Relaxed crystal structures

Na3SmCl6 (R3), relaxed in r2SCAN+rVV10:
{"group": "R3", "cell": {"a": 6.936, "c": 18.676}, "sites": [["Na", "3a", 0, 0, 0], ["Na", "3a", 0, 0, 0.1998], ["Na", "3a", 0, 0, 0.4957], ["Sm", "3a", 0, 0, 0.6939], ["Cl", "9b", 0.0309, 0.3496, 0.766], ["Cl", "9b", 0.0319, 0.6665, 0.2673]]}

K3SmCl6 (R3), relaxed in r2SCAN+rVV10:
{"group": "R3", "cell": {"a": 7.646, "c": 19.232}, "sites": [["K", "3a", 0, 0, 0], ["K", "3a", 0, 0, 0.2126], ["K", "3a", 0, 0, 0.491], ["Sm", "3a", 0, 0, 0.7049], ["Cl", "9b", 0.052, 0.3249, 0.7771], ["Cl", "9b", 0.0679, 0.6872, 0.2833]]}

K3SmBr6 (R3), relaxed in r2SCAN+rVV10:
{"group": "R3", "cell": {"a": 8.027, "c": 20.221}, "sites": [["K", "3a", 0, 0, 0], ["K", "3a", 0, 0, 0.2091], ["K", "3a", 0, 0, 0.4891], ["Sm", "3a", 0, 0, 0.7006], ["Br", "9b", 0.0501, 0.323, 0.7752], ["Br", "9b", 0.0632, 0.6849, 0.2795]]}

Li3SmCl6 (R3), relaxed in r2SCAN+rVV10:
{"group": "R3", "cell": {"a": 6.486, "c": 17.813}, "sites": [["Li", "3a", 0, 0, 0], ["Li", "3a", 0, 0, 0.1999], ["Li", "3a", 0, 0, 0.5011], ["Sm", "3a", 0, 0, 0.6974], ["Cl", "9b", 0.0167, 0.3714, 0.768], ["Cl", "9b", 0.0098, 0.6577, 0.2647]]}

Na3SmBr6 (R3), relaxed in r2SCAN+rVV10:
{"group": "R3", "cell": {"a": 7.302, "c": 19.841}, "sites": [["Na", "3a", 0, 0, 0], ["Na", "3a", 0, 0, 0.1949], ["Na", "3a", 0, 0, 0.4945], ["Sm", "3a", 0, 0, 0.6883], ["Br", "9b", 0.0277, 0.3443, 0.7633], ["Br", "9b", 0.0272, 0.6657, 0.264]]}

Na3SmBr6 (R3), relaxed in r2SCAN:
{"group": "R3", "cell": {"a": 7.376, "c": 20.029}, "sites": [["Na", "3a", 0, 0, 0], ["Na", "3a", 0, 0, 0.1959], ["Na", "3a", 0, 0, 0.4946], ["Sm", "3a", 0, 0, 0.6891], ["Br", "9b", 0.0291, 0.3429, 0.7636], ["Br", "9b", 0.0303, 0.6671, 0.2653]]}

Na3SmCl6 (R3), relaxed in r2SCAN:
{"group": "R3", "cell": {"a": 6.991, "c": 18.858}, "sites": [["Na", "3a", 0, 0, 0], ["Na", "3a", 0, 0, 0.1999], ["Na", "3a", 0, 0, 0.4957], ["Sm", "3a", 0, 0, 0.6939], ["Cl", "9b", 0.0318, 0.3478, 0.7659], ["Cl", "9b", 0.0342, 0.6677, 0.2681]]}
